Relaxed crystal structures

V2As3 (C2/m), relaxed in r2SCAN:
{"group": "C2/m", "cell": {"a": 16.575, "b": 3.383, "c": 9.491, "beta": 137.68}, "sites": [["V", "4i", 0.2191, 0, 0.0847], ["V", "4i", 0.3677, 0, 0.5887], ["As", "4i", -0.0043, 0, 0.1238], ["As", "4i", 0.263, 0, 0.6963], ["As", "4i", 0.4144, 0, 0.2317]]}

Ti5As6 (P-31m), relaxed in r2SCAN:
{"group": "P-31m", "cell": {"a": 6.31, "c": 6.006}, "sites": [["Ti", "2c", "1/3", "2/3", 0], ["Ti", "1b", 0, 0, 0.5], ["Ti", "2d", "1/3", "2/3", 0.5], ["As", "6k", 0.3268, 0, 0.2452]]}

Ti5As6 (C2/m), relaxed in r2SCAN:
{"group": "C2/m", "cell": {"a": 6.272, "b": 10.875, "c": 6.28, "beta": 109.52}, "sites": [["Ti", "4g", 0, 0.1656, 0], ["Ti", "2c", 0, 0, 0.5], ["Ti", "4h", 0, 0.3327, 0.5], ["As", "4i", 0.258, 0, 0.2437], ["As", "8j", 0.2433, 0.338, 0.2445]]}

Sc7As9 (Fm-3m), relaxed in r2SCAN:
{"group": "Fm-3m", "cell": {"a": 10.97}, "sites": [["As", "4a", 0, 0, 0], ["Sc", "4b", 0.5, 0.5, 0.5], ["Sc", "24d", 0, 0.25, 0.25], ["As", "8c", 0.25, 0.25, 0.25], ["As", "24e", 0.2477, 0, 0]]}

Ti5As6 (P-31c), relaxed in r2SCAN:
{"group": "P-31c", "cell": {"a": 6.288, "c": 12.076}, "sites": [["Ti", "2a", 0, 0, 0.25], ["Ti", "2c", "1/3", "2/3", 0.25], ["Ti", "2b", 0, 0, 0], ["Ti", "4f", "1/3", "2/3", 0.0021], ["As", "12i", 0.3405, 0.0075, 0.3727]]}

Ti5As6 (Cmc21), relaxed in r2SCAN:
{"group": "Cmc2_1", "cell": {"a": 10.86, "b": 6.255, "c": 11.981}, "sites": [["Ti", "8b", 0.3334, 0.3338, 0.12], ["Ti", "4a", 0, 0.3321, 0.3806], ["Ti", "8b", 0.3329, 0.334, 0.379], ["As", "4a", 0, 0.0121, 0.0059], ["As", "8b", 0.3386, -0.0061, 0.0058], ["As", "4a", 0, 0.6616, 0.2509], ["As", "8b", 0.336, 0.67, 0.2499]]}
